Relaxed structures from a DFT study of these cases, among others:
- the reaction Ru(tmm)(CO)3 → Ru(tmm)(CO)3* (between the inhibitors; Ru(tmm)(CO)3 = tricarbonyl(trimethylenemethane)ruthenium) at a full inhibitor layer of acetylacetone (enol) (bound by Hacac → C5H7O2* + ½ H2; 2.5 per nm²), less one molecule per cell, on bare Ru(0001)
- the reaction Ru(tmm)(CO)3 → C7H5O3Ru* + H* (by C-H scission; Ru(tmm)(CO)3 = tricarbonyl(trimethylenemethane)ruthenium) at a full inhibitor layer of acetylacetone (enol) (bound by Hacac → C5H7O2* + ½ H2; 2.5 per nm²), less one molecule per cell, on bare Ru(0001)
- the reaction Ru(tmm)(CO)3 → Ru(tmm)(CO)2* + CO* (Ru(tmm)(CO)3 = tricarbonyl(trimethylenemethane)ruthenium) at a full inhibitor layer of acetylacetone (enol) (bound by Hacac → C5H7O2* + ½ H2; 2.5 per nm²), less one molecule per cell, on bare Ru(0001)
- the reaction [C5H7O2]* + Ru(tmm)(CO)3 → [C5H7O2]Ru(tmm)(CO)2* + CO (Ru(tmm)(CO)3 = tricarbonyl(trimethylenemethane)ruthenium) at a full inhibitor layer of acetylacetone (enol) (bound by Hacac → C5H7O2* + ½ H2; 2.5 per nm²), less one molecule per cell, on bare Ru(0001)
- the reaction [C5H7O2]* + Ru(tmm)(CO)3 → [C5H7O2]Ru(tmm)(CO)2* + CO (Ru(tmm)(CO)3 = tricarbonyl(trimethylenemethane)ruthenium) at a full inhibitor layer of acetylacetone (enol) (bound by Hacac → C5H7O2* + ½ H2; 2.5 per nm²) on bare Ru(0001)
- tricarbonyl(trimethylenemethane)ruthenium adsorbed on a full inhibitor layer of acetylacetone (enol) (bound by Hacac → C5H7O2* + ½ H2; 2.5 per nm²), less one molecule per cell, on bare Ru(0001)
- the reaction Ru(tmm)(CO)3 → Ru(tmm)(CO)2* + CO* (Ru(tmm)(CO)3 = tricarbonyl(trimethylenemethane)ruthenium) at a full inhibitor layer of acetylacetone (enol) (bound by Hacac → C5H7O2* + ½ H2; 2.5 per nm²) on bare Ru(0001)
- tricarbonyl(trimethylenemethane)ruthenium adsorbed on a full inhibitor layer of acetylacetone (enol) (bound by Hacac → C5H7O2* + ½ H2; 2.5 per nm²) on bare Ru(0001)

They can include metastable forms and reference structures, such as a clean host or a free molecule. Learned potentials proposed many of the starting structures, and made any amorphous part.

A slab (C27H34O11Ru101), relaxed in r2SCAN+rVV10 with the first 50 atoms held:
173
Lattice="13.485 0 0 -6.7425 11.6784 0 0 0 27.5" pbc="T T F"
Ru 0 1.557 6
Ru 2.697 1.557 6
Ru 5.394 1.557 6
Ru 8.091 1.557 6
Ru 10.788 1.557 6
Ru -1.349 3.893 6
Ru 1.348 3.893 6
Ru 4.045 3.893 6
Ru 6.742 3.893 6
Ru 9.439 3.893 6
Ru -2.697 6.229 6
Ru 0 6.229 6
Ru 2.697 6.229 6
Ru 5.394 6.229 6
Ru 8.091 6.229 6
Ru -4.046 8.564 6
Ru -1.349 8.564 6
Ru 1.348 8.564 6
Ru 4.045 8.564 6
Ru 6.742 8.564 6
Ru -5.394 10.9 6
Ru -2.697 10.9 6
Ru 0 10.9 6
Ru 2.697 10.9 6
Ru 5.394 10.9 6
Ru 1.348 0.779 8.126
Ru 4.045 0.779 8.126
Ru 6.742 0.779 8.126
Ru 9.439 0.779 8.126
Ru 12.136 0.779 8.126
Ru 0 3.114 8.126
Ru 2.697 3.114 8.126
Ru 5.394 3.114 8.126
Ru 8.091 3.114 8.126
Ru 10.788 3.114 8.126
Ru -1.349 5.45 8.126
Ru 1.348 5.45 8.126
Ru 4.045 5.45 8.126
Ru 6.742 5.45 8.126
Ru 9.439 5.45 8.126
Ru -2.697 7.786 8.126
Ru 0 7.786 8.126
Ru 2.697 7.786 8.126
Ru 5.394 7.786 8.126
Ru 8.091 7.786 8.126
Ru -4.046 10.121 8.126
Ru -1.349 10.121 8.126
Ru 1.348 10.121 8.126
Ru 4.045 10.121 8.126
Ru 6.742 10.121 8.126
Ru -0.003 1.551 10.248
Ru 5.388 1.564 10.237
Ru -1.353 3.891 10.249
Ru 1.348 3.919 10.222
Ru 4.052 3.902 10.248
Ru -2.713 6.233 10.241
Ru 5.396 6.23 10.231
Ru 0.012 10.914 10.241
Ru 2.711 10.902 10.223
Ru 10.784 1.549 10.252
Ru 2.692 1.557 10.251
Ru 8.102 1.55 10.262
Ru 6.749 3.895 10.26
Ru 9.436 3.895 10.256
Ru 0.01 6.22 10.25
Ru 2.688 6.232 10.252
Ru 8.089 6.236 10.251
Ru -4.041 8.553 10.253
Ru -1.346 8.56 10.257
Ru 1.357 8.571 10.264
Ru 4.043 8.551 10.263
Ru 6.753 8.573 10.266
Ru -5.397 10.896 10.253
Ru -2.702 10.908 10.257
Ru 5.382 10.899 10.25
Ru 1.356 0.767 12.32
Ru 4.014 0.779 12.325
Ru 6.685 0.799 12.284
Ru 12.138 0.754 12.3
Ru 2.704 3.127 12.276
Ru 5.387 3.124 12.266
Ru 8.089 3.11 12.319
Ru 10.815 3.107 12.276
Ru -1.359 5.446 12.263
Ru 6.738 5.419 12.273
Ru 9.471 5.419 12.344
Ru -2.649 7.758 12.298
Ru 0.005 7.76 12.269
Ru 5.412 7.778 12.291
Ru -4.024 10.113 12.286
Ru -1.345 10.125 12.262
Ru 1.292 10.117 12.315
Ru 4.071 10.137 12.276
Ru 6.692 10.148 12.3
Ru -0.002 3.103 12.36
Ru 1.307 5.391 12.39
Ru 4.109 5.426 12.448
Ru 8.075 7.815 12.395
Ru 2.679 7.859 12.379
Ru 9.485 0.805 12.48
H -1.223 2.282 13.375
C 1.224 3.821 13.862
H 2.286 3.289 14.01
H 0.47 6.062 14.286
O 6.718 0.715 14.381
C 4.847 5.984 14.426
C 2.489 6.899 14.445
O 5.285 7.335 14.434
O -2.783 7.661 14.417
C 8.19 8.977 14.424
O -4.119 9.739 14.438
C 0.672 10.117 14.422
C 0.965 11.509 14.424
C 3.859 0.737 14.467
O 1.467 0.824 14.456
C 9.342 1.719 14.517
O 8.26 2.639 14.509
C 9.692 5.494 14.518
C 3.442 5.791 14.482
C -3.89 6.913 14.452
C 8.316 7.572 14.547
O 2.99 8.135 14.493
H -3.374 9.03 14.535
H 6.665 10.565 14.464
C 9.054 0.327 14.572
H 7.444 2.032 14.567
H 4.399 7.867 14.573
H 4.262 1.734 14.72
H -0.368 9.875 14.67
H 6.76 4.993 14.75
H 4.551 0.041 14.947
H 10.876 3.175 14.91
H -1.102 4.733 14.912
H 8.847 4.964 14.946
H -2.839 5.152 14.893
C 1.09 6.751 14.875
H 0.603 7.726 14.881
H 1.411 9.48 14.897
H 3.106 4.888 14.953
H 7.487 7.027 14.972
C 7.047 9.705 15.05
H 3.05 11.338 15.004
C 2.544 0.653 15.116
H 5.347 4.074 15.238
C 5.764 5.083 15.203
C 10.477 2.252 15.325
C 0.814 3.862 15.26
H 6.227 9.028 15.257
H 11.289 1.529 15.378
H 0.335 0.934 15.628
C -0.473 4.339 15.705
H 7.408 10.137 15.986
H 2.765 3.446 16.125
H 5.885 5.463 16.226
H 10.112 2.467 16.338
C 1.718 3.643 16.34
H -1.005 3.722 16.42
C 2.439 0.447 16.532
O 0.111 0.847 16.599
Ru 0.806 5.719 16.838
H 3.343 0.243 17.088
C -0.428 7.135 17.099
C 1.257 0.555 17.208
H 1.36 3.098 17.202
O -1.174 7.986 17.271
C 2.389 6.61 17.46
O 3.367 7.119 17.77
C 0.369 4.886 18.498
C 1.119 0.394 18.677
H -6.346 11.283 18.896
H 2.071 0.154 19.143
H 0.722 1.314 19.116
O 0.097 4.41 19.505

A slab (C27H34O11Ru101), relaxed in r2SCAN+rVV10 with the first 50 atoms held:
173
Lattice="13.485 0 0 -6.7425 11.6784 0 0 0 27.5" pbc="T T F"
Ru 0 1.557 6
Ru 2.697 1.557 6
Ru 5.394 1.557 6
Ru 8.091 1.557 6
Ru 10.788 1.557 6
Ru -1.349 3.893 6
Ru 1.348 3.893 6
Ru 4.045 3.893 6
Ru 6.742 3.893 6
Ru 9.439 3.893 6
Ru -2.697 6.229 6
Ru 0 6.229 6
Ru 2.697 6.229 6
Ru 5.394 6.229 6
Ru 8.091 6.229 6
Ru -4.046 8.564 6
Ru -1.349 8.564 6
Ru 1.348 8.564 6
Ru 4.045 8.564 6
Ru 6.742 8.564 6
Ru -5.394 10.9 6
Ru -2.697 10.9 6
Ru 0 10.9 6
Ru 2.697 10.9 6
Ru 5.394 10.9 6
Ru 1.348 0.779 8.126
Ru 4.045 0.779 8.126
Ru 6.742 0.779 8.126
Ru 9.439 0.779 8.126
Ru 12.136 0.779 8.126
Ru 0 3.114 8.126
Ru 2.697 3.114 8.126
Ru 5.394 3.114 8.126
Ru 8.091 3.114 8.126
Ru 10.788 3.114 8.126
Ru -1.349 5.45 8.126
Ru 1.348 5.45 8.126
Ru 4.045 5.45 8.126
Ru 6.742 5.45 8.126
Ru 9.439 5.45 8.126
Ru -2.697 7.786 8.126
Ru 0 7.786 8.126
Ru 2.697 7.786 8.126
Ru 5.394 7.786 8.126
Ru 8.091 7.786 8.126
Ru -4.046 10.121 8.126
Ru -1.349 10.121 8.126
Ru 1.348 10.121 8.126
Ru 4.045 10.121 8.126
Ru 6.742 10.121 8.126
Ru 5.393 1.559 10.243
Ru -1.344 3.895 10.249
Ru 1.354 3.893 10.239
Ru 4.042 3.894 10.238
Ru 2.711 6.223 10.239
Ru 5.396 6.228 10.238
Ru 1.35 8.573 10.245
Ru 0.011 10.911 10.24
Ru 2.714 10.904 10.226
Ru 2.689 1.544 10.252
Ru 0 1.55 10.253
Ru 8.103 1.552 10.258
Ru 10.787 1.553 10.255
Ru 6.748 3.897 10.256
Ru 9.441 3.9 10.256
Ru -2.707 6.233 10.261
Ru 0.008 6.221 10.256
Ru 8.092 6.242 10.259
Ru -4.047 8.551 10.262
Ru -1.354 8.565 10.256
Ru 4.044 8.558 10.27
Ru 6.743 8.565 10.283
Ru -5.402 10.902 10.26
Ru -2.701 10.902 10.251
Ru 5.382 10.904 10.254
Ru 1.335 0.796 12.335
Ru 4.033 0.823 12.307
Ru 6.705 0.78 12.286
Ru 12.141 0.772 12.284
Ru -0.009 3.107 12.27
Ru 2.696 3.114 12.26
Ru 5.401 3.114 12.256
Ru 8.092 3.113 12.315
Ru 10.84 3.108 12.28
Ru -1.329 5.435 12.275
Ru 6.746 5.428 12.277
Ru 9.469 5.431 12.349
Ru 1.308 5.452 12.345
Ru -2.638 7.776 12.336
Ru -0.016 7.79 12.256
Ru 2.67 7.804 12.298
Ru 5.368 7.768 12.327
Ru -4.028 10.117 12.283
Ru -1.346 10.123 12.263
Ru 1.313 10.101 12.316
Ru 4.059 10.129 12.287
Ru 6.684 10.142 12.314
Ru 4.092 5.374 12.442
Ru 8.065 7.815 12.422
Ru 9.499 0.805 12.461
O 6.793 0.642 14.381
C 4.793 5.818 14.441
C 2.3 6.23 14.432
O 2.542 7.542 14.383
C 8.138 9.008 14.402
O -4.181 9.795 14.439
H 6.595 10.596 14.356
C 1.077 11.469 14.434
O 1.484 0.981 14.465
C 3.865 1.05 14.477
C 9.402 1.746 14.459
O 8.293 2.636 14.5
C 3.448 5.347 14.522
C 9.716 5.527 14.511
C 0.974 5.724 14.501
C -3.919 6.944 14.497
O 5.025 7.221 14.529
O -2.807 7.716 14.546
C 0.831 10.069 14.455
H -2.765 11.636 14.466
C 9.149 0.345 14.566
H 7.498 2.005 14.557
H 11.059 3.172 14.598
H 6.851 5.086 14.57
H 4.084 7.599 14.597
C 8.281 7.601 14.567
H -3.433 9.114 14.571
H -0.194 9.798 14.724
H -2.782 5.212 14.835
H 0.197 6.44 14.759
H 3.274 4.356 14.926
H 0.834 4.737 14.928
H 1.582 9.423 14.897
C 2.584 1.425 14.999
H 4.702 1.508 14.995
H 8.914 4.944 14.956
H 7.45 7.061 14.999
C 6.974 9.749 14.979
H 3.174 11.387 14.994
C 10.603 2.326 15.135
H 5.614 3.969 15.13
C 5.884 5.027 15.097
H 11.374 1.565 15.235
H 6.151 9.074 15.195
H 0.377 1.809 15.27
H 7.304 10.26 15.891
O 0.129 2.448 16.007
C 2.477 2.297 16.128
H 10.328 2.701 16.128
H 6.05 5.386 16.121
H -2.878 10.544 16.37
H 3.385 2.591 16.637
C 1.277 2.78 16.582
C -0.13 7.824 16.727
Ru -2.007 7.806 16.786
H -4.68 8.876 16.91
O 0.995 7.874 16.982
C -2.254 10.042 17.099
C 6.662 1.838 17.158
C -2.132 5.971 17.166
H 0.754 4.683 17.348
H -1.331 10.543 17.365
O 7.479 1.128 17.47
O -2.189 4.888 17.562
C -4.006 8.437 17.635
C 1.137 3.726 17.715
C -2.87 9.187 18.058
H 2.089 3.893 18.212
H -4.443 7.72 18.32
H 0.403 3.348 18.429
C -1.937 8.416 18.841
H -1.002 8.878 19.137
H -2.328 7.679 19.533

A slab (C26H34O10Ru101), relaxed in r2SCAN+rVV10 with the first 50 atoms held:
171
Lattice="13.485 0 0 -6.7425 11.6784 0 0 0 27.5" pbc="T T F"
Ru 0 1.557 6
Ru 2.697 1.557 6
Ru 5.394 1.557 6
Ru 8.091 1.557 6
Ru 10.788 1.557 6
Ru -1.349 3.893 6
Ru 1.348 3.893 6
Ru 4.045 3.893 6
Ru 6.742 3.893 6
Ru 9.439 3.893 6
Ru -2.697 6.229 6
Ru 0 6.229 6
Ru 2.697 6.229 6
Ru 5.394 6.229 6
Ru 8.091 6.229 6
Ru -4.046 8.564 6
Ru -1.349 8.564 6
Ru 1.348 8.564 6
Ru 4.045 8.564 6
Ru 6.742 8.564 6
Ru -5.394 10.9 6
Ru -2.697 10.9 6
Ru 0 10.9 6
Ru 2.697 10.9 6
Ru 5.394 10.9 6
Ru 1.348 0.779 8.126
Ru 4.045 0.779 8.126
Ru 6.742 0.779 8.126
Ru 9.439 0.779 8.126
Ru 12.136 0.779 8.126
Ru 0 3.114 8.126
Ru 2.697 3.114 8.126
Ru 5.394 3.114 8.126
Ru 8.091 3.114 8.126
Ru 10.788 3.114 8.126
Ru -1.349 5.45 8.126
Ru 1.348 5.45 8.126
Ru 4.045 5.45 8.126
Ru 6.742 5.45 8.126
Ru 9.439 5.45 8.126
Ru -2.697 7.786 8.126
Ru 0 7.786 8.126
Ru 2.697 7.786 8.126
Ru 5.394 7.786 8.126
Ru 8.091 7.786 8.126
Ru -4.046 10.121 8.126
Ru -1.349 10.121 8.126
Ru 1.348 10.121 8.126
Ru 4.045 10.121 8.126
Ru 6.742 10.121 8.126
Ru 5.393 1.559 10.243
Ru -1.344 3.895 10.248
Ru 1.354 3.893 10.238
Ru 4.042 3.894 10.237
Ru 2.71 6.223 10.239
Ru 5.397 6.227 10.239
Ru 1.35 8.573 10.244
Ru 0.011 10.913 10.239
Ru 2.714 10.905 10.224
Ru 2.689 1.545 10.252
Ru 0 1.552 10.253
Ru 8.103 1.552 10.26
Ru 10.786 1.553 10.253
Ru 6.749 3.898 10.256
Ru 9.441 3.9 10.256
Ru -2.709 6.235 10.261
Ru 0.008 6.221 10.255
Ru 8.091 6.242 10.256
Ru -4.047 8.55 10.264
Ru -1.355 8.565 10.256
Ru 4.043 8.558 10.271
Ru 6.743 8.566 10.282
Ru -5.403 10.902 10.258
Ru -2.702 10.903 10.253
Ru 5.383 10.904 10.254
Ru 1.334 0.795 12.334
Ru 4.031 0.824 12.312
Ru 6.703 0.782 12.29
Ru 12.142 0.77 12.283
Ru -0.009 3.108 12.271
Ru 2.697 3.117 12.26
Ru 5.4 3.115 12.256
Ru 8.092 3.112 12.318
Ru 10.84 3.108 12.279
Ru -1.329 5.435 12.274
Ru 6.748 5.429 12.276
Ru 9.469 5.43 12.345
Ru 1.307 5.454 12.345
Ru -2.639 7.777 12.335
Ru -0.016 7.79 12.255
Ru 2.67 7.808 12.297
Ru 5.369 7.768 12.328
Ru -4.032 10.114 12.284
Ru -1.346 10.124 12.262
Ru 1.311 10.102 12.312
Ru 4.062 10.131 12.286
Ru 6.682 10.142 12.307
Ru 4.095 5.373 12.441
Ru 8.061 7.822 12.433
Ru 9.5 0.806 12.46
O 6.795 0.652 14.389
C 4.789 5.815 14.439
C 2.297 6.239 14.433
O 2.545 7.55 14.383
C 8.134 8.991 14.406
O -4.184 9.785 14.436
C 0.821 10.075 14.448
H 6.622 10.595 14.413
C 1.073 11.476 14.438
O 1.481 0.975 14.469
C 3.863 1.012 14.488
C 9.407 1.743 14.457
O 8.301 2.637 14.5
C 3.441 5.351 14.521
C 9.727 5.518 14.509
C 0.969 5.74 14.502
C -3.91 6.935 14.502
O 5.026 7.218 14.526
O -2.803 7.71 14.55
H -2.782 11.598 14.477
C 9.148 0.344 14.565
H 7.505 2.007 14.573
H 11.076 3.159 14.592
H 6.843 5.078 14.586
H 4.086 7.6 14.594
C 8.287 7.585 14.573
H -3.434 9.108 14.571
H -0.205 9.809 14.716
H -2.768 5.203 14.826
H 0.196 6.461 14.754
H 3.262 4.359 14.922
H 0.82 4.754 14.93
H 1.568 9.424 14.889
C 2.585 1.406 15.005
H 4.705 1.46 15.008
H 8.929 4.931 14.951
H 7.461 7.039 15.006
C 6.981 9.729 15.012
H 3.172 11.381 14.988
C 10.612 2.318 15.132
H 5.6 3.966 15.136
C 5.874 5.023 15.107
H 11.378 1.552 15.236
H 6.147 9.06 15.203
H 0.385 1.819 15.26
H 7.319 10.195 15.946
O 0.138 2.468 15.99
C 2.483 2.288 16.126
H 10.339 2.699 16.123
H 6.032 5.386 16.131
H -2.97 10.499 16.412
H 3.39 2.576 16.639
C 1.286 2.789 16.57
C -0.135 7.853 16.73
Ru -2.012 7.79 16.794
H -4.716 8.765 16.932
O 0.989 7.92 16.985
C -2.091 5.947 17.149
C -2.33 10.013 17.138
H 0.815 4.716 17.31
H -1.426 10.545 17.41
O -2.123 4.859 17.532
C 1.153 3.748 17.693
C -4.026 8.342 17.65
C -2.917 9.126 18.084
H 2.098 3.884 18.213
H 9.049 7.601 18.325
H 0.387 3.404 18.391
C -1.96 8.375 18.858
H -1.039 8.862 19.158
H -2.327 7.618 19.54

A slab (C22H27O9Ru101), relaxed in r2SCAN+rVV10 with the first 50 atoms held:
159
Lattice="13.485 0 0 -6.7425 11.6784 0 0 0 27.5" pbc="T T F"
Ru 0 1.557 6
Ru 2.697 1.557 6
Ru 5.394 1.557 6
Ru 8.091 1.557 6
Ru 10.788 1.557 6
Ru -1.349 3.893 6
Ru 1.348 3.893 6
Ru 4.045 3.893 6
Ru 6.742 3.893 6
Ru 9.439 3.893 6
Ru -2.697 6.229 6
Ru 0 6.229 6
Ru 2.697 6.229 6
Ru 5.394 6.229 6
Ru 8.091 6.229 6
Ru -4.046 8.564 6
Ru -1.349 8.564 6
Ru 1.348 8.564 6
Ru 4.045 8.564 6
Ru 6.742 8.564 6
Ru -5.394 10.9 6
Ru -2.697 10.9 6
Ru 0 10.9 6
Ru 2.697 10.9 6
Ru 5.394 10.9 6
Ru 1.348 0.779 8.126
Ru 4.045 0.779 8.126
Ru 6.742 0.779 8.126
Ru 9.439 0.779 8.126
Ru 12.136 0.779 8.126
Ru 0 3.114 8.126
Ru 2.697 3.114 8.126
Ru 5.394 3.114 8.126
Ru 8.091 3.114 8.126
Ru 10.788 3.114 8.126
Ru -1.349 5.45 8.126
Ru 1.348 5.45 8.126
Ru 4.045 5.45 8.126
Ru 6.742 5.45 8.126
Ru 9.439 5.45 8.126
Ru -2.697 7.786 8.126
Ru 0 7.786 8.126
Ru 2.697 7.786 8.126
Ru 5.394 7.786 8.126
Ru 8.091 7.786 8.126
Ru -4.046 10.121 8.126
Ru -1.349 10.121 8.126
Ru 1.348 10.121 8.126
Ru 4.045 10.121 8.126
Ru 6.742 10.121 8.126
Ru 2.693 1.554 10.25
Ru 5.391 1.562 10.248
Ru -1.344 3.892 10.248
Ru 1.354 3.896 10.24
Ru 4.042 3.896 10.243
Ru 2.706 6.221 10.246
Ru 5.397 6.227 10.238
Ru -1.354 8.569 10.247
Ru 1.351 8.573 10.248
Ru -2.705 10.906 10.247
Ru 0.012 10.913 10.243
Ru 2.713 10.904 10.227
Ru 0.002 1.554 10.255
Ru 8.099 1.551 10.262
Ru 10.787 1.552 10.253
Ru 6.748 3.894 10.251
Ru 9.439 3.898 10.256
Ru -2.711 6.229 10.251
Ru 0.008 6.218 10.258
Ru 8.091 6.241 10.261
Ru -4.054 8.559 10.257
Ru 4.044 8.558 10.273
Ru 6.744 8.566 10.279
Ru -5.399 10.901 10.255
Ru 5.382 10.905 10.259
Ru 1.336 0.808 12.3
Ru 4.024 0.811 12.277
Ru 6.688 0.781 12.297
Ru 12.163 0.775 12.293
Ru 0.011 3.088 12.286
Ru 2.706 3.075 12.279
Ru 5.372 3.094 12.266
Ru 8.089 3.109 12.321
Ru 10.839 3.104 12.277
Ru -1.333 5.433 12.271
Ru 6.748 5.424 12.279
Ru -2.656 7.781 12.295
Ru -0.012 7.789 12.253
Ru 2.672 7.807 12.304
Ru 5.376 7.772 12.327
Ru -4.032 10.15 12.309
Ru -1.356 10.14 12.262
Ru 1.304 10.102 12.318
Ru 4.066 10.131 12.291
Ru 6.692 10.154 12.31
Ru 4.088 5.376 12.43
Ru 9.479 5.424 12.351
Ru 1.3 5.456 12.364
Ru 8.065 7.826 12.429
Ru 9.495 0.804 12.467
O 6.758 0.653 14.407
C 4.81 5.815 14.426
C 2.32 6.24 14.448
O 2.57 7.552 14.403
O -2.757 7.727 14.409
C 0.761 10.063 14.445
C 1.025 11.465 14.445
C 9.391 1.715 14.465
O 8.297 2.624 14.51
H 6.876 5.09 14.522
C 3.464 5.348 14.517
C 9.816 5.529 14.513
C 0.99 5.751 14.543
C -3.837 6.946 14.466
O 5.046 7.214 14.52
C 8.193 8.982 14.457
O -4.138 9.779 14.462
H 6.693 10.577 14.513
C 9.112 0.317 14.563
H 7.491 2.008 14.585
H 11.023 3.149 14.647
H 4.104 7.596 14.594
C 8.352 7.577 14.579
H -3.374 9.094 14.555
H -0.272 9.807 14.7
H 1.988 0.376 14.842
H -2.667 5.239 14.827
H 0.235 6.483 14.822
H 3.293 4.352 14.908
H 1.498 9.402 14.89
H 0.856 4.766 14.98
H 9.028 4.948 14.984
H 7.54 7.019 15.023
H 3.126 11.343 14.987
H 5.644 3.958 15.068
C 5.911 5.017 15.056
C 7.032 9.688 15.082
H 11.378 1.521 15.217
C 10.595 2.277 15.16
H 6.194 9.01 15.213
H 4.31 0.978 15.408
C 1.637 1.128 15.544
H 0.577 1.356 15.522
C 2.553 2.124 16
C 3.911 1.692 16.122
H 6.089 5.361 16.083
H 7.352 10.084 16.053
H 10.314 2.601 16.17
H 4.633 2.359 16.579
C 2.07 2.946 17.068
H 1.019 3.209 17.088
O -3.34 9.582 17.342
C -3.698 10.665 17.437
H 2.746 3.651 17.536
Ru 2.475 0.807 17.61
C 0.8 0.443 18.453
O 13.253 0.243 18.908
C 3.48 1.175 19.196
O 4.088 1.438 20.128

A slab (C22H27O9Ru101), relaxed in r2SCAN+rVV10 with the first 50 atoms held:
159
Lattice="13.485 0 0 -6.7425 11.6784 0 0 0 27.5" pbc="T T F"
Ru 0 1.557 6
Ru 2.697 1.557 6
Ru 5.394 1.557 6
Ru 8.091 1.557 6
Ru 10.788 1.557 6
Ru -1.349 3.893 6
Ru 1.348 3.893 6
Ru 4.045 3.893 6
Ru 6.742 3.893 6
Ru 9.439 3.893 6
Ru -2.697 6.229 6
Ru 0 6.229 6
Ru 2.697 6.229 6
Ru 5.394 6.229 6
Ru 8.091 6.229 6
Ru -4.046 8.564 6
Ru -1.349 8.564 6
Ru 1.348 8.564 6
Ru 4.045 8.564 6
Ru 6.742 8.564 6
Ru -5.394 10.9 6
Ru -2.697 10.9 6
Ru 0 10.9 6
Ru 2.697 10.9 6
Ru 5.394 10.9 6
Ru 1.348 0.779 8.126
Ru 4.045 0.779 8.126
Ru 6.742 0.779 8.126
Ru 9.439 0.779 8.126
Ru 12.136 0.779 8.126
Ru 0 3.114 8.126
Ru 2.697 3.114 8.126
Ru 5.394 3.114 8.126
Ru 8.091 3.114 8.126
Ru 10.788 3.114 8.126
Ru -1.349 5.45 8.126
Ru 1.348 5.45 8.126
Ru 4.045 5.45 8.126
Ru 6.742 5.45 8.126
Ru 9.439 5.45 8.126
Ru -2.697 7.786 8.126
Ru 0 7.786 8.126
Ru 2.697 7.786 8.126
Ru 5.394 7.786 8.126
Ru 8.091 7.786 8.126
Ru -4.046 10.121 8.126
Ru -1.349 10.121 8.126
Ru 1.348 10.121 8.126
Ru 4.045 10.121 8.126
Ru 6.742 10.121 8.126
Ru -1.344 3.893 10.247
Ru 1.354 3.897 10.24
Ru 4.043 3.895 10.241
Ru 2.706 6.221 10.244
Ru 5.397 6.226 10.238
Ru -1.354 8.569 10.247
Ru 1.351 8.573 10.247
Ru -2.704 10.906 10.25
Ru 0.011 10.912 10.243
Ru 2.713 10.904 10.227
Ru 0.003 1.554 10.254
Ru 2.692 1.553 10.252
Ru 5.391 1.561 10.25
Ru 8.098 1.551 10.262
Ru 10.788 1.552 10.253
Ru 6.748 3.893 10.251
Ru 9.439 3.898 10.256
Ru -2.71 6.229 10.251
Ru 0.008 6.219 10.258
Ru 8.091 6.24 10.26
Ru -4.053 8.56 10.256
Ru 4.044 8.558 10.273
Ru 6.743 8.565 10.28
Ru -5.399 10.901 10.255
Ru 5.382 10.904 10.259
Ru 1.334 0.809 12.299
Ru 4.024 0.811 12.285
Ru 6.691 0.78 12.298
Ru 12.164 0.776 12.291
Ru 0.011 3.087 12.286
Ru 2.704 3.077 12.278
Ru 5.375 3.096 12.267
Ru 8.089 3.111 12.322
Ru 10.84 3.106 12.277
Ru -1.333 5.434 12.271
Ru 6.748 5.423 12.277
Ru -2.657 7.783 12.297
Ru -0.013 7.79 12.252
Ru 2.672 7.806 12.303
Ru 5.373 7.768 12.327
Ru -1.356 10.138 12.262
Ru 1.306 10.1 12.318
Ru 4.064 10.13 12.29
Ru -4.034 10.15 12.308
Ru 6.692 10.153 12.315
Ru 4.091 5.373 12.429
Ru 9.479 5.425 12.352
Ru 1.299 5.455 12.364
Ru 8.065 7.819 12.422
Ru 9.499 0.805 12.462
O 6.782 0.646 14.404
C 4.8 5.806 14.43
C 2.309 6.235 14.444
O 2.561 7.547 14.4
O -2.771 7.737 14.413
C 8.177 8.987 14.45
C 1.054 11.462 14.444
C 9.406 1.721 14.46
O 8.306 2.624 14.51
C 3.451 5.343 14.51
C 9.806 5.537 14.515
C 0.979 5.747 14.543
C -3.849 6.954 14.466
O 5.038 7.206 14.523
O -4.156 9.786 14.462
C 0.794 10.061 14.452
H 6.63 10.552 14.454
C 9.137 0.321 14.561
H 7.506 2.001 14.581
H 11.028 3.169 14.639
H 6.86 5.073 14.556
H 4.097 7.589 14.594
C 8.337 7.582 14.575
H -3.393 9.1 14.557
H -0.236 9.801 14.713
H -2.679 5.248 14.834
H 0.223 6.479 14.821
H 1.693 0.361 14.92
H 3.277 4.347 14.899
H 1.537 9.404 14.893
H 0.844 4.761 14.978
H 9.016 4.955 14.984
H 7.525 7.022 15.015
C 7.001 9.687 15.049
H 3.156 11.353 14.983
H 4.118 0.419 15.051
H 5.618 3.95 15.093
C 5.89 5.007 15.079
H 11.4 1.541 15.201
C 10.609 2.291 15.151
H 6.181 8.994 15.206
C 1.634 1.165 15.647
C 4.039 1.225 15.776
H 0.66 1.618 15.792
C 2.809 1.942 15.884
H 4.971 1.713 16.035
H 7.307 10.131 16.004
H 6.054 5.356 16.107
H 10.33 2.61 16.163
C 2.723 2.861 16.978
H 1.779 3.358 17.171
H 3.613 3.4 17.281
O -3.759 9.328 17.37
C -3.855 10.468 17.424
Ru 2.755 0.696 17.553
C 1.239 0.732 18.715
C 4.108 0.874 18.892
O 0.307 0.78 19.378
O 4.929 1.02 19.674
